Relaxed surfaces of HfTi3N4 (Cmmm)

Miller indices refer to the conventional cell with roughly a = 6.1 Å, b = 8.6 Å, c = 3.0 Å. A slab's termination, or an adsorbate's site, needn't be the most stable one. Unless it was free, the lattice is the bulk crystal's, which may come from another functional.

A (201) slab with S added as an adsorbate (Hf4N16STi12), relaxed in r2SCAN with the first 16 atoms held:
33
Lattice="6.1061 0 0 0.0064 6.1061 0 0 0 21.5416" pbc="T T F"
N 3.082 3.079 6.23
N 6.099 6.093 6.227
Hf 1.538 1.537 6.305
N 6.091 3.078 6.275
N 3.085 6.088 6.275
Ti 4.562 1.564 6.444
Ti 1.569 4.561 6.444
Ti 4.569 4.564 6.423
N 1.552 1.55 8.39
N 4.557 1.554 8.426
Ti 3.061 3.058 8.448
N 1.559 4.555 8.426
N 4.562 4.557 8.392
Hf 0.001 0.001 8.469
Ti 3.056 0.002 8.505
Ti 0.005 3.056 8.505
N 3.039 0.026 10.607
Ti 1.54 1.566 10.574
Ti 4.567 1.581 10.551
Ti 1.54 4.516 10.561
Hf 4.575 4.528 10.602
N 0.007 0.025 10.657
N 0.019 3.02 10.683
N 3.03 3.023 10.698
Ti 0.04 0.02 12.606
Ti 3.043 0.029 12.565
N 1.523 1.425 12.608
N 1.535 4.698 12.574
N 4.583 1.525 12.787
N 4.582 4.588 12.832
Ti 0.019 3.026 12.902
Hf 2.972 3.061 13.035
S 1.275 3.079 14.922

A (201) slab with S added as an adsorbate (Hf4N16STi12), relaxed in r2SCAN with the first 16 atoms held:
33
Lattice="6.1061 0 0 0.0064 6.1061 0 0 0 21.5416" pbc="T T F"
N 3.082 3.079 6.23
N 6.099 6.093 6.227
Hf 1.538 1.537 6.305
N 6.091 3.078 6.275
N 3.085 6.088 6.275
Ti 4.562 1.564 6.444
Ti 1.569 4.561 6.444
Ti 4.569 4.564 6.423
N 1.552 1.55 8.39
N 4.557 1.554 8.426
Ti 3.061 3.058 8.448
N 1.559 4.555 8.426
N 4.562 4.557 8.392
Hf 0.001 0.001 8.469
Ti 3.056 0.002 8.505
Ti 0.005 3.056 8.505
N 3.024 0.023 10.631
Ti 1.571 1.57 10.581
Ti 4.518 1.571 10.571
N 0.026 3.024 10.63
N 3.029 3.027 10.619
Ti 1.576 4.517 10.571
Hf 4.546 4.542 10.599
N 0.019 0.019 10.678
Ti 0.004 0.004 12.623
Ti 3.017 0.047 12.622
Ti 0.053 3.021 12.621
N 1.509 1.508 12.708
N 4.621 1.51 12.687
N 1.515 4.619 12.692
N 4.638 4.634 12.77
Hf 3.081 3.073 13.249
S 2.994 2.954 15.486
